Relaxed structures: Pnnm NiSb2(110) on P6/mmm ZrB2(10-11)

4 cells of NiSb2(110) on 9 of ZrB2(10-11), with [1-11] along [1-543]; the film is strained by +1.1% and +0.8% in the plane and −0.4% along its normal. The learned potential PET-MAD placed the film on the substrate, for up to three pairs of terminations. DFT then relaxed up to 6 Å on each side of the interface, with the rest of the substrate held and the rest of the film rigid, and the same atoms of each slab alone.

The strained slab of Pnnm NiSb2(110) alone (24 Ni and 48 Sb atoms), relaxed in r2SCAN+rVV10:
72
Lattice="-7.9114 4.4825 0 -4.7469 -13.4475 0 0 0 24" pbc="T T F"
Sb -7.428 -7.002 6.694
Sb -4.966 -5.301 6.683
Sb -1.099 -2.52 6.694
Sb -6.548 3.664 6.683
Sb -4.702 -11.694 7.328
Sb -9.383 -4.888 7.335
Sb -6.285 -2.729 7.328
Sb -3.054 -0.405 7.335
Sb -7.796 -10.57 8.345
Sb -9.379 -1.605 8.345
Sb -4.647 -8.314 8.423
Sb -6.229 0.651 8.423
Ni -7.15 -8.132 8.963
Ni -11.085 -5.933 8.97
Ni -3.982 -5.899 8.967
Ni -4.756 -1.451 8.97
Ni -8.732 0.833 8.963
Ni -5.564 3.066 8.967
Ni -7.96 -3.624 9.069
Ni -1.631 0.859 9.069
Sb -9.644 -7.979 9.429
Sb -6.509 -5.685 9.404
Sb -3.314 -3.497 9.429
Sb -8.092 3.28 9.404
Sb -4.898 -11.293 10.623
Sb -9.679 -4.605 10.615
Sb -6.48 -2.328 10.623
Sb -3.35 -0.122 10.614
Sb -6.507 -9.011 11.203
Sb -3.35 -6.783 11.208
Sb -8.089 -0.046 11.203
Sb -4.933 2.182 11.208
Sb -9.682 -7.903 12.355
Sb -6.517 -5.662 12.355
Sb -3.353 -3.42 12.355
Sb -8.1 3.303 12.355
Ni -8.23 -9.953 12.892
Ni -12.198 -7.702 12.917
Ni -5.066 -7.711 12.892
Ni -9.033 -5.46 12.917
Ni -5.868 -3.219 12.917
Ni -9.813 -0.987 12.892
Ni -2.704 -0.978 12.917
Ni -6.648 1.254 12.892
Sb -6.795 -11.991 13.593
Sb -3.63 -9.75 13.593
Sb -8.377 -3.026 13.593
Sb -5.213 -0.785 13.593
Sb -6.802 -8.615 14.542
Sb -3.638 -6.374 14.542
Sb -8.385 0.35 14.542
Sb -5.22 2.591 14.542
Sb -11.578 -8.579 15.209
Sb -8.413 -6.338 15.209
Sb -5.249 -4.096 15.209
Sb -2.084 -1.855 15.209
Sb -6.794 -11.993 16.496
Sb -3.629 -9.752 16.496
Sb -8.376 -3.028 16.496
Sb -5.212 -0.786 16.496
Ni -6.181 -9.502 16.748
Ni -10.067 -7.358 16.673
Ni -3.017 -7.261 16.748
Ni -6.903 -5.117 16.673
Ni -3.738 -2.876 16.673
Ni -0.574 -0.634 16.673
Ni -7.763 -0.537 16.748
Ni -4.599 1.704 16.748
Sb -8.663 -9.349 17.299
Sb -5.499 -7.108 17.299
Sb -2.334 -4.867 17.299
Sb -7.081 1.857 17.299
